Relaxed structures from a DFT study of the reaction Si-CH3 + NH3 → Si-NH2 + CH4 of one molecule with one Si-CH3 bond in organosilicate glass (SiCOH) with one methyl group to each Si (modelled as Si22C22O33H66)

They can include metastable forms, forms that only their symmetry keeps from distorting, and reference structures, such as a clean host or a free molecule. Many lattices were held, and may come from another functional. Learned potentials proposed many of the starting structures, and made any amorphous part.

A cell of the film after the reaction, with the volatile product taken out (21 C, 65 H, 1 N, 33 O and 22 Si atoms), relaxed in r2SCAN+rVV10:
142
Lattice="11.0894 -0.0019 -0.0105 -0.0254 12.0279 0.3979 -0.02 0.3939 12.4046" pbc="T T T"
H 0.744 1.918 0.077
C 5.646 2.079 0.124
C 0.544 2.968 0.316
O 1.167 7.134 0.317
O 5.37 4.872 0.568
H 10.608 3.027 0.679
O 6.01 7.382 0.964
H 5.981 1.88 1.147
O 3.271 3.348 1.053
Si 6.204 9.012 1.086
O 3.527 6.634 1.268
H 3.822 9.517 1.419
Si 5.07 6.175 1.504
Si 1.747 3.54 1.581
H 10.462 0.063 1.697
Si 1.951 6.622 1.655
H 8.639 2.514 1.842
H 9.052 4.235 1.791
H 9.904 7.158 1.879
O 7.587 9.279 1.923
O 1.494 5.1 2.003
C 4.741 9.732 1.976
H 4.832 10.819 2.073
H 7.407 3.728 2.196
H 8.367 6.342 2.187
H 0.669 10.925 2.169
C 8.466 3.483 2.326
C 9.131 6.984 2.632
H 0.822 0.43 2.661
C 0.112 11.66 2.761
O 1.59 2.68 2.95
H 1.876 8.757 2.87
H 7.263 12.097 2.859
H 4.631 9.315 2.985
C 1.635 7.714 3.101
Si 8.39 8.581 3.154
C 5.329 5.79 3.287
H 0.6 7.682 3.446
H 5.916 0.61 3.452
H 6.366 5.549 3.542
H 9.582 6.442 3.467
H 4.705 4.937 3.583
O 9.569 9.564 3.643
C 6.795 12.022 3.847
H 5.041 6.648 3.905
H 2.28 7.419 3.938
H 6.492 10.979 3.981
Si 8.92 3.392 4.112
Si 10.399 10.844 4.192
O 10.525 3.292 4.287
Si 1.002 2.925 4.448
O 7.31 8.365 4.363
Si 7.979 0.516 4.782
O 8.184 2.12 4.785
H 2.1 5.016 4.798
O 8.397 4.714 4.898
H 3.658 12.067 4.942
O 9.404 11.847 4.986
H 4.203 1.653 5.055
N 1.945 4.109 5.218
O 1.128 1.555 5.302
O 0.422 10.307 5.258
C 3.833 0.686 5.416
H 10.314 7.284 5.505
H 0 5.717 5.825
H 4.614 0.243 6.041
Si 7.223 8.2 5.977
H 2.037 4.13 6.226
C 10.322 6.412 6.169
H 4.786 8.069 6.19
Si 2.242 0.916 6.308
Si 8.685 5.563 6.253
H 5.346 9.757 6.255
O 7.473 6.649 6.401
H 1.606 7.956 6.361
C 5.568 8.732 6.574
O 8.414 9.116 6.604
O 7.324 12.133 6.619
Si 0.789 10.218 6.84
C 1.798 8.703 7.136
H 2.866 8.937 7.13
H 10.616 6.755 7.166
O 1.638 11.535 7.275
O 8.635 4.552 7.525
O 2.45 1.921 7.577
H 5.523 8.703 7.669
O 10.523 10.199 7.731
H 4.288 4.95 7.921
H 2.934 6.093 7.861
Si 9.058 9.592 8.008
O 8.783 1.238 8.14
H 1.545 8.258 8.102
Si 7.588 12.188 8.219
H 5.634 1.524 8.272
C 3.703 5.663 8.512
C 6.044 0.594 8.683
O 8.109 10.712 8.694
H 4.374 6.473 8.814
O 0.158 1.811 8.855
Si 1.734 2.124 9.029
O 9.125 8.33 9.004
H 5.262 11.839 8.957
Si 8.701 4.664 9.149
Si 9.715 1.762 9.364
O 1.903 3.686 9.447
H 6.677 6.01 9.439
O 9.777 5.829 9.534
H 6.313 4.286 9.554
H 3.159 8.701 9.708
H 6.202 0.737 9.756
O 9.236 3.263 9.762
C 7.04 5.054 9.834
Si 2.912 4.848 9.963
Si 9.81 7.351 10.099
C 2.523 0.991 10.251
H 3.598 1.188 10.308
O 0.282 7.796 10.252
H 2.362 11.983 10.32
C 9.559 0.656 10.832
O 2.057 5.914 10.846
C 2.944 8.637 10.779
O 4.017 4.165 10.943
H 7.049 5.122 10.926
H 9.842 11.662 10.984
Si 1.589 7.444 11.147
H 2.684 9.642 11.13
H 8.525 0.613 11.193
H 7.202 9.774 11.24
H 5.46 10.098 11.23
H 2.105 1.09 11.258
H 3.857 8.325 11.296
H 7.847 7.325 11.579
H 10.181 1.011 11.659
C 8.926 7.452 11.698
H 0.582 3.94 11.794
C 6.374 10.184 11.826
H 6.515 2.623 11.905
H 6.57 11.254 11.967
H 5.098 1.583 12.169
H 9.101 8.405 12.206
H 9.28 6.654 12.358
Si 4.527 3.947 12.471

A cell of the film after the reaction, with the volatile product taken out (21 C, 65 H, 1 N, 33 O and 22 Si atoms), relaxed in r2SCAN+rVV10:
142
Lattice="11.0894 -0.0019 -0.0105 -0.0254 12.0279 0.3979 -0.02 0.3939 12.4046" pbc="T T T"
C 5.667 2.09 0.133
C 0.564 2.975 0.326
O 1.169 7.121 0.321
O 5.384 4.883 0.577
H 10.634 2.981 0.709
O 6.014 7.395 0.971
O 3.291 3.355 1.07
Si 6.208 9.024 1.093
H 6.003 1.89 1.155
O 3.533 6.639 1.27
H 3.828 9.524 1.432
Si 5.077 6.185 1.511
Si 1.766 3.542 1.595
H 10.469 0.051 1.689
Si 1.957 6.623 1.662
H 8.639 2.519 1.838
H 9.076 4.235 1.789
H 9.911 7.16 1.877
O 7.594 9.289 1.926
O 1.511 5.1 2.024
C 4.748 9.743 1.986
H 4.835 10.831 2.079
H 7.424 3.751 2.193
H 8.372 6.347 2.186
H 0.687 10.927 2.177
C 8.48 3.49 2.323
C 9.137 6.988 2.63
H 0.821 0.44 2.658
C 0.12 11.661 2.761
H 1.902 8.76 2.872
H 7.268 12.092 2.863
O 1.608 2.674 2.958
H 4.641 9.33 2.996
C 1.639 7.723 3.1
Si 8.397 8.585 3.153
C 5.332 5.803 3.295
H 0.597 7.71 3.428
H 5.923 0.609 3.455
H 9.587 6.447 3.465
H 4.71 4.947 3.589
H 6.368 5.567 3.554
O 9.577 9.567 3.645
H 5.038 6.66 3.911
H 2.261 7.417 3.95
C 6.801 12.02 3.851
H 6.497 10.978 3.989
Si 8.931 3.391 4.109
Si 10.408 10.847 4.193
O 10.536 3.28 4.285
O 7.319 8.364 4.362
Si 1.013 2.918 4.454
Si 7.986 0.518 4.783
O 8.188 2.123 4.78
H 2.115 5.009 4.804
O 8.416 4.714 4.897
H 4.206 1.641 5.04
O 9.413 11.851 4.986
H 3.669 12.043 4.956
N 1.948 4.105 5.227
O 1.138 1.549 5.309
O 0.43 10.311 5.26
C 3.843 0.679 5.418
H 10.322 7.293 5.51
H 0.014 5.726 5.82
H 4.628 0.251 6.048
Si 7.231 8.197 5.976
H 2.045 4.125 6.235
C 10.334 6.418 6.169
H 4.792 8.072 6.181
Si 2.254 0.911 6.314
Si 8.7 5.563 6.252
H 5.36 9.756 6.255
O 7.485 6.646 6.398
H 1.6 7.948 6.369
C 5.575 8.729 6.571
O 8.421 9.114 6.605
O 7.335 12.136 6.622
Si 0.797 10.217 6.841
C 1.802 8.7 7.137
H 2.871 8.931 7.119
H 10.629 6.755 7.167
O 1.649 11.53 7.281
O 8.653 4.551 7.523
O 2.466 1.914 7.584
H 5.525 8.695 7.666
O 10.529 10.198 7.731
H 4.282 4.928 7.926
H 2.926 6.071 7.865
Si 9.064 9.591 8.008
O 8.788 1.236 8.149
H 1.558 8.262 8.108
Si 7.594 12.187 8.223
H 5.636 1.518 8.278
C 3.698 5.643 8.516
C 6.048 0.588 8.684
O 8.114 10.709 8.695
H 4.368 6.455 8.814
O 0.17 1.79 8.854
Si 1.745 2.101 9.037
O 9.131 8.33 9.005
H 5.267 11.832 8.957
Si 8.718 4.661 9.148
Si 9.728 1.757 9.368
H 6.687 5.995 9.442
O 1.913 3.657 9.475
H 6.331 4.269 9.546
O 9.787 5.83 9.533
H 3.163 8.693 9.716
H 6.205 0.728 9.759
O 9.264 3.263 9.761
C 7.054 5.039 9.831
Si 2.913 4.834 9.973
Si 9.816 7.352 10.101
C 2.526 0.948 10.247
H 3.598 1.153 10.332
O 0.287 7.797 10.258
H 2.382 11.948 10.285
C 9.567 0.659 10.842
O 2.051 5.903 10.845
C 2.951 8.625 10.787
H 7.062 5.102 10.924
O 4.028 4.172 10.957
H 9.823 11.658 10.992
H 2.691 9.629 11.141
H 8.538 0.641 11.218
H 2.086 1.014 11.246
Si 1.592 7.435 11.151
H 7.198 9.777 11.243
H 5.459 10.113 11.239
H 3.865 8.312 11.301
H 7.851 7.314 11.583
H 10.21 1.002 11.659
C 8.93 7.448 11.7
H 0.564 3.984 11.826
C 6.376 10.194 11.832
H 6.533 2.64 11.913
H 6.582 11.262 11.97
H 5.121 1.594 12.176
H 9.1 8.402 12.208
H 0.778 2.338 12.445
H 9.292 6.652 12.358
Si 4.543 3.956 12.484

A cell of the film after the gas was taken out (22 C, 66 H, 33 O and 22 Si atoms), relaxed in r2SCAN+rVV10:
143
Lattice="11.0894 -0.0019 -0.0105 -0.0254 12.0279 0.3979 -0.02 0.3939 12.4046" pbc="T T T"
H 0.972 1.824 0.211
C 5.83 2.087 0.152
C 0.798 2.896 0.343
O 1.335 7.141 0.27
H 10.843 3.025 0.625
O 5.561 4.883 0.578
O 6.171 7.406 0.932
O 3.489 3.359 1.148
Si 6.363 9.035 1.066
H 6.21 1.914 1.164
O 3.692 6.634 1.225
H 3.984 9.518 1.444
Si 5.237 6.2 1.485
Si 1.945 3.545 1.624
Si 2.114 6.634 1.612
H 10.65 0.088 1.683
H 8.95 2.551 1.849
H 9.406 4.264 1.825
H 10.075 7.181 1.863
O 7.755 9.297 1.89
O 1.648 5.115 1.959
C 4.911 9.738 1.985
H 7.728 3.795 2.131
H 4.993 10.825 2.09
H 8.54 6.36 2.17
H 0.865 10.959 2.168
C 8.773 3.524 2.322
C 9.3 7.007 2.615
H 0.994 0.459 2.672
H 2.052 8.778 2.804
C 0.294 11.686 2.755
H 7.467 12.098 2.838
O 1.77 2.733 3.02
C 1.805 7.74 3.047
H 4.823 9.311 2.992
Si 8.551 8.604 3.127
C 5.488 5.842 3.275
H 6.113 0.628 3.41
H 0.77 7.719 3.396
H 6.521 5.596 3.534
H 9.751 6.472 3.453
H 4.855 4.996 3.572
O 9.72 9.599 3.616
C 6.988 12.035 3.822
H 5.2 6.706 3.885
H 2.448 7.447 3.886
H 6.677 10.996 3.963
Si 9.116 3.429 4.132
Si 10.571 10.86 4.174
O 7.469 8.384 4.333
O 10.71 3.361 4.422
Si 1.185 2.964 4.527
Si 8.163 0.537 4.762
O 8.363 2.142 4.753
H 2.113 5.223 4.836
H 4.351 1.537 4.914
O 8.526 4.74 4.888
H 3.795 11.928 4.915
O 9.591 11.869 4.981
O 0.589 10.293 5.229
C 3.996 0.594 5.347
O 1.326 1.547 5.311
C 2.159 4.278 5.387
H 3.212 3.982 5.458
H 10.361 7.403 5.549
H 0.083 5.838 5.686
Si 7.345 8.226 5.946
H 4.804 0.192 5.967
C 10.42 6.481 6.136
H 4.906 8.103 6.11
Si 8.799 5.601 6.24
H 5.468 9.79 6.162
Si 2.436 0.861 6.289
H 1.769 7.923 6.307
H 1.802 4.447 6.408
O 7.574 6.672 6.379
C 5.681 8.77 6.501
O 8.531 9.134 6.593
O 7.499 12.165 6.598
Si 0.951 10.184 6.81
H 10.774 6.744 7.138
C 1.946 8.658 7.098
H 3.014 8.891 7.115
O 1.809 11.49 7.256
O 8.765 4.59 7.511
O 2.719 1.842 7.56
H 5.612 8.755 7.595
O 10.679 10.173 7.692
H 3.262 6.142 7.888
H 4.61 5.004 8.008
Si 9.204 9.599 7.987
O 9.015 1.25 8.082
H 1.676 8.197 8.052
Si 7.788 12.224 8.195
H 5.86 1.596 8.272
C 3.989 5.701 8.58
C 6.265 0.662 8.678
O 8.285 10.742 8.675
O 0.399 1.815 8.785
H 4.636 6.504 8.945
Si 1.976 2.116 8.986
O 9.262 8.342 8.989
H 5.47 11.918 8.964
Si 8.889 4.666 9.135
Si 9.958 1.769 9.301
O 2.151 3.687 9.364
O 9.947 5.849 9.504
H 6.52 4.23 9.618
H 6.854 5.962 9.558
H 6.439 0.803 9.75
O 9.484 3.27 9.702
H 3.317 8.695 9.652
C 7.249 4.998 9.896
Si 3.11 4.853 9.959
Si 9.971 7.369 10.075
O 0.443 7.821 10.212
C 2.725 1.011 10.26
H 3.801 1.202 10.338
H 2.564 11.995 10.353
C 3.118 8.62 10.725
C 9.806 0.661 10.769
O 2.189 5.905 10.793
H 10.094 11.669 10.918
O 4.148 4.16 11.004
H 7.306 5.025 10.989
H 8.772 0.61 11.129
Si 1.75 7.444 11.099
H 2.871 9.623 11.091
H 4.035 8.295 11.227
H 7.341 9.806 11.216
H 5.6 10.137 11.22
H 2.282 1.143 11.251
H 10.426 1.018 11.596
H 8.025 7.318 11.579
C 9.104 7.46 11.683
H 0.916 3.786 11.781
C 6.519 10.218 11.81
H 6.67 2.616 11.892
H 6.722 11.286 11.953
H 5.269 1.581 12.244
H 9.271 8.417 12.186
H 9.479 6.669 12.34
Si 4.707 3.953 12.514

A cell of the film with the gas or its products, at a minimum along the reaction's path (22 C, 69 H, 1 N, 33 O and 22 Si atoms), relaxed in r2SCAN+rVV10:
147
Lattice="11.7805 -0.0868 0.4694 -0.0951 12.0112 -0.5051 0.4679 -0.5009 11.1745" pbc="T T T"
O 1.133 5.491 -0.129
O 1.033 11.027 0.053
Si 2.563 10.873 0.578
Si 2.532 5.661 0.689
H 5.408 9.036 0.666
H 3.207 1.247 0.935
O 2.697 7.229 1.064
H 10.35 3.428 1.235
H 10.012 0.075 1.337
H 8.069 7.615 1.301
H 7.225 11.456 1.278
O 7.26 2.775 1.365
H 9.524 4.98 1.401
H 5.562 7.415 1.351
C 8.912 8.31 1.364
C 5.214 8.435 1.559
H 8.494 9.305 1.554
C 3.339 0.457 1.678
H 4.414 0.327 1.817
O 2.601 9.759 1.78
C 9.779 4.055 1.929
H 2.437 3.556 1.983
Si 3.419 8.343 2.017
H 10.736 9.778 2.1
H 0.866 1.184 2.192
C 2.581 4.617 2.208
H 9.508 8.011 2.23
C 6.752 11.811 2.2
H 11.426 11.25 2.264
H 6.193 0.63 2.424
H 5.825 8.828 2.378
H 0.42 10.019 2.359
H 2.916 0.79 2.629
Si 8.259 3.224 2.583
H 6.136 11.01 2.615
H 0.422 2.803 2.726
H 3.569 4.711 2.676
N 11.276 10.362 2.739
C 0.173 1.742 2.826
H 10.45 4.326 2.752
H 10.938 1.533 2.91
H 1.831 4.914 2.948
H 7.128 5.318 3.196
O 8.68 1.851 3.372
O 9.177 11.376 3.586
C 7.323 4.364 3.704
C 3.233 7.857 3.789
Si 8.079 0.436 3.913
H 11.037 8.248 3.922
H 6.363 3.932 4.001
H 3.769 6.921 3.979
H 2.185 7.703 4.064
H 3.451 11.341 4.193
H 4.607 0.736 4.535
H 9.38 8.366 4.512
H 3.652 8.615 4.461
Si 10.341 10.64 4.531
Si 0.213 1.284 4.609
H 7.883 4.577 4.622
C 10.4 8.751 4.657
H 7.222 9.785 4.825
H 0.308 5.42 4.87
O 11.644 11.63 4.85
O 1.665 1.676 5.23
H 4.048 4.939 5.189
H 1.666 9.847 5.188
C 4.056 0.124 5.256
O 7.326 0.71 5.334
H 4.696 11.672 5.416
H 10.707 8.411 5.645
H 1.441 4.333 5.696
O 10.839 2.087 5.794
C 0.892 5.277 5.787
H 1.615 6.095 5.852
C 7.032 9.575 5.883
H 6.791 8.513 5.976
O 9.575 10.898 6.036
H 5.351 5.677 6.14
Si 2.84 1.13 6.209
C 4.43 5.089 6.204
C 1.417 9.54 6.206
H 6.14 10.145 6.165
O 6.078 2.822 6.305
H 0.328 9.482 6.28
H 1.824 8.54 6.378
H 7.702 6.489 6.499
Si 7.148 1.653 6.623
H 3.688 5.671 6.758
O 3.516 2.452 6.865
Si 8.523 10.049 6.902
Si 4.766 3.475 7.016
O 8.54 2.31 7.07
Si 10.149 2.449 7.215
O 2.176 0.245 7.402
O 10.385 4.035 7.482
H 8.267 5.141 7.482
C 7.953 6.187 7.522
O 9.257 8.726 7.487
Si 1.998 10.737 7.47
H 5.365 8.095 7.649
Si 11.519 5.166 7.687
O 6.532 0.781 7.845
O 10.774 6.615 7.794
O 3.484 10.335 8.007
H 7.047 6.252 8.129
Si 9.315 7.261 8.152
O 8.091 10.923 8.219
H 10.712 0.374 8.371
H 1.455 7.799 8.488
C 10.81 1.441 8.592
O 5.06 3.692 8.601
O 0.498 4.94 8.633
C 5.482 8.381 8.697
O 0.929 10.728 8.69
H 11.871 1.655 8.766
H 2.888 6.804 8.816
H 6.553 8.465 8.912
H 7.876 3.831 9.108
Si 4.619 9.958 9.1
Si 7.039 -0.039 9.152
O 5.657 11.202 9.239
H 2.262 2.719 9.317
C 1.984 7.235 9.263
H 5.087 7.569 9.316
H 10.263 1.653 9.514
H 3.239 1.275 9.61
O 9.255 7.483 9.769
Si 0.887 5.897 9.897
C 2.994 2.27 9.996
H 2.298 7.93 10.044
Si 4.51 3.318 10.087
H 9.236 3.73 10.233
C 8.145 3.79 10.165
O 7.658 0.953 10.265
H 7.835 4.739 10.621
O 3.933 9.773 10.554
Si 12.056 10.424 10.615
O 11.285 8.993 10.704
H 10.111 -0.3 10.793
O 5.681 2.551 10.909
O 4.212 4.73 10.858
H 2.505 2.157 10.969
Si 7.299 2.377 10.986
O 11.308 6.399 11.037
Si 10.333 7.696 10.966
C 10.927 -0.276 11.522
H 11.376 0.722 11.499

A cell of the film with the gas or its products, at a minimum along the reaction's path (22 C, 69 H, 1 N, 33 O and 22 Si atoms), relaxed in r2SCAN+rVV10:
147
Lattice="11.7805 -0.0868 0.4694 -0.0951 12.0112 -0.5051 0.4679 -0.5009 11.1745" pbc="T T T"
H 5.657 7.496 0.084
O 0.924 5.527 0.194
O 0.902 10.507 0.293
C 10.598 0.169 0.648
H 11.071 1.155 0.628
Si 2.513 10.721 0.733
H 7.86 9.357 0.753
Si 2.412 5.536 0.871
H 10.062 3.514 0.987
H 2.491 1.125 1.098
H 9.229 5.069 1.121
C 8.802 8.945 1.126
H 7.058 11.716 1.103
C 5.531 7.389 1.165
O 3.561 9.49 1.155
O 6.975 2.912 1.298
H 4.126 0.625 1.383
H 5.609 6.32 1.403
O 2.694 7.044 1.395
H 10.25 -0.017 1.669
C 3.098 0.447 1.71
C 9.527 4.174 1.68
H 6.365 7.899 1.654
H 9.293 9.725 1.71
Si 3.922 8.053 1.798
H 8.569 8.111 1.796
H 0.684 1.653 2.137
H 2.447 3.331 2.052
C 6.61 11.85 2.094
C 2.628 4.381 2.291
Si 8.052 3.363 2.443
H 10.245 4.499 2.439
H 6.243 10.878 2.443
H 5.847 0.504 2.477
H 3.679 4.458 2.6
N 1.769 10.371 2.639
H 1.409 9.416 2.679
H 2.991 0.747 2.756
H 0.246 3.213 2.849
H 10.774 1.923 3.003
H 1.015 10.984 2.961
H 10.923 9.059 3.095
O 8.507 1.986 3.213
H 2.011 4.653 3.153
H 6.986 5.458 3.191
C 11.807 2.057 3.328
H 2.53 10.438 3.313
O 9.063 11.564 3.479
C 7.2 4.484 3.647
C 4.016 8.119 3.661
Si 7.912 0.58 3.763
H 6.255 4.05 3.987
H 4.466 7.191 4.035
H 4.652 8.941 4.011
H 3.039 8.21 4.149
H 9.582 8.539 4.108
C 10.488 9.153 4.095
Si 0.226 1.443 4.533
H 7.817 4.653 4.537
Si 10.105 10.904 4.535
H 4.564 0.304 4.561
H 11.181 8.725 4.827
H 3.642 10.959 4.865
O 11.575 -0.233 5.007
O 1.779 1.49 4.993
H 7.369 8.99 5.041
H 4.012 5.03 5.146
H 0.489 5.082 5.142
O 7.21 0.848 5.207
H 1.428 9.721 5.405
C 4.133 -0.04 5.504
H 6.502 10.429 5.585
C 7.047 9.544 5.931
O 11.066 2.143 6.045
O 9.48 10.999 6.036
C 1.004 5.105 6.109
C 4.434 5.147 6.149
H 5.403 5.649 6.056
H 1.663 5.978 6.112
H 4.936 -0.134 6.239
Si 2.834 1.085 6.165
H 1.618 4.204 6.186
H 7.835 6.564 6.312
O 6.073 2.908 6.388
C 1.018 9.686 6.42
H 6.349 8.907 6.48
Si 7.155 1.725 6.558
O 3.468 2.478 6.707
H 3.77 5.797 6.724
H 1.072 8.652 6.774
H 11.739 9.864 6.84
O 8.593 2.345 6.894
Si 8.511 10.045 6.944
Si 4.685 3.523 6.977
Si 10.147 2.462 7.34
O 2.025 0.338 7.363
H 8.175 5.235 7.428
C 7.972 6.307 7.369
O 9.389 8.77 7.403
Si 1.897 10.857 7.537
O 10.351 4.032 7.689
O 3.441 10.371 7.743
O 6.652 0.782 7.765
O 10.814 6.61 7.759
Si 11.51 5.142 7.897
H 7.033 6.509 7.892
H 5.019 7.96 7.92
Si 9.365 7.288 8.075
O 8.089 10.895 8.268
H 10.531 0.341 8.522
O 4.805 3.737 8.58
H 1.578 7.724 8.698
C 10.607 1.405 8.765
C 5.2 8.42 8.896
O 1.113 10.988 8.944
H 7.563 3.777 8.95
Si 4.413 10.093 9.035
Si 7.012 -0.043 9.113
H 11.646 1.603 9.052
H 2.874 6.59 9.132
H 6.283 8.481 9.058
O 5.583 11.225 9.059
H 2.022 2.696 9.224
O 12.097 4.923 9.403
C 2.015 7.147 9.521
H 2.95 1.244 9.636
H 9.97 1.598 9.631
O 9.239 7.437 9.691
H 4.791 7.746 9.653
C 2.727 2.268 9.944
Si 4.255 3.287 10.046
C 7.835 3.799 10.009
H 8.928 3.794 10.073
Si 0.768 5.964 10.183
O 7.537 0.954 10.272
H 2.376 7.856 10.269
O 11.248 9.059 10.297
O 3.526 10.298 10.328
H 7.482 4.755 10.415
Si 12.129 10.364 10.744
O 5.436 2.461 10.794
H 2.213 2.225 10.911
Si 7.057 2.391 10.903
O 3.969 4.662 10.882
Si 10.281 7.887 10.869
H 10.19 -0.296 11.164
O 11.227 6.615 11.261

A cell of the film with the gas or its products, at a minimum along the reaction's path (22 C, 69 H, 1 N, 33 O and 22 Si atoms), relaxed in r2SCAN+rVV10:
147
Lattice="11.7805 -0.0868 0.4694 -0.0951 12.0112 -0.5051 0.4679 -0.5009 11.1745" pbc="T T T"
O 1.111 5.739 0.128
O 0.932 10.855 0.267
C 10.577 0.389 0.575
H 11.047 1.377 0.567
Si 2.523 10.93 0.623
H 10.041 3.55 0.692
H 8.024 9.668 0.743
Si 2.617 5.824 0.76
H 2.807 1.35 0.853
H 9.334 5.148 0.958
H 7.294 11.889 1.029
O 2.909 7.377 1.113
C 8.763 8.936 1.083
O 7.111 2.845 1.155
H 5.629 8.941 1.178
H 8.214 8.045 1.41
H 4.272 0.648 1.512
C 9.61 4.211 1.453
H 10.243 0.185 1.598
C 3.18 0.614 1.571
O 2.797 9.907 1.855
H 2.664 3.701 2.03
H 9.275 9.346 1.957
H 0.884 1.8 2.101
C 5.293 8.499 2.122
H 10.404 4.445 2.166
H 5.692 7.479 2.17
Si 3.446 8.452 2.223
Si 8.154 3.425 2.278
C 2.81 4.761 2.254
H 6.081 0.62 2.447
H 6.515 10.988 2.353
C 6.951 -0.037 2.534
H 2.881 0.918 2.578
H 3.838 4.872 2.623
C 0.239 2.293 2.83
H 0.485 3.358 2.848
H 6.923 5.488 2.857
H 5.737 9.065 2.947
H 10.984 2.111 2.963
H 2.129 5.036 3.067
O 8.666 2.143 3.166
H 11.232 9.225 3.199
C 7.209 4.571 3.387
O 9.333 11.752 3.431
H 11.464 6.117 3.548
Si 8.14 0.708 3.715
H 6.293 4.078 3.733
H 9.768 6.573 3.819
C 2.88 7.968 3.917
H 1.788 7.9 3.982
N 10.635 9.419 3.997
H 3.44 11.288 4.128
H 3.297 6.996 4.201
H 7.783 4.855 4.274
C 10.64 6.092 4.266
H 4.735 0.565 4.469
Si 0.365 1.567 4.506
H 10.403 5.055 4.519
Si 10.355 11.024 4.465
H 3.216 8.696 4.664
H 10.81 8.742 4.731
H 7.652 9.041 4.798
O 11.82 -0.119 4.985
H 4.048 4.929 5.035
O 7.396 0.926 5.149
O 1.848 1.747 5.133
C 4.118 0.021 5.19
H 10.927 6.616 5.18
H 0.821 4.912 5.264
H 6.746 10.481 5.287
H 1.298 10.005 5.363
H 4.693 11.507 5.374
H 5.527 5.611 5.735
C 7.255 9.587 5.663
O 11.043 2.219 5.906
C 4.572 5.132 5.974
O 9.69 11.015 5.955
Si 2.991 1.142 6.119
H 6.512 8.952 6.155
C 1.19 5.053 6.285
H 1.809 5.955 6.292
O 6.313 2.998 6.382
H 7.769 6.705 6.365
C 1.077 9.77 6.408
Si 7.265 1.708 6.55
H 1.822 4.193 6.528
H 3.972 5.839 6.551
H 1.305 8.714 6.576
O 3.749 2.443 6.721
Si 8.643 10.073 6.782
Si 4.887 3.581 6.914
H 11.781 9.815 7.027
O 8.697 2.179 7.089
H 8.36 5.279 7.228
Si 10.276 2.451 7.312
O 9.485 8.786 7.294
O 2.296 0.338 7.354
C 8.06 6.323 7.35
Si 2 10.886 7.543
O 6.57 0.715 7.632
O 10.415 4.034 7.659
O 10.897 6.619 7.702
H 5.309 7.986 7.754
Si 11.564 5.144 7.921
O 3.469 10.267 7.898
H 7.178 6.347 7.997
Si 9.459 7.327 8.018
O 8.12 10.904 8.088
H 10.83 0.358 8.46
O 4.964 3.91 8.503
H 1.467 7.824 8.53
C 10.927 1.425 8.681
H 2.817 6.712 8.838
C 5.41 8.338 8.785
H 11.982 1.633 8.884
H 7.633 3.88 8.873
O 1.186 11.122 8.929
Si 7.027 -0.068 8.982
H 6.48 8.427 9.011
Si 4.564 9.955 9.06
O 5.657 11.162 9.065
H 2.1 3.071 9.2
C 1.993 7.262 9.308
H 2.949 1.536 9.427
H 5 7.563 9.441
O 12.045 4.971 9.473
H 10.358 1.631 9.592
O 9.373 7.538 9.628
C 2.806 2.535 9.844
C 7.945 3.832 9.919
H 9.037 3.789 9.941
Si 4.391 3.463 9.962
H 2.424 7.977 10.012
O 7.57 0.978 10.087
Si 0.83 6.095 10.134
H 7.638 4.772 10.394
O 11.272 9.241 10.358
O 3.845 9.927 10.508
O 5.525 2.554 10.698
Si 12.117 10.588 10.708
H 2.324 2.44 10.824
Si 7.149 2.408 10.77
O 4.165 4.845 10.806
Si 10.338 8.005 10.864
H 10.165 -0.081 11.099
O 11.342 6.784 11.273
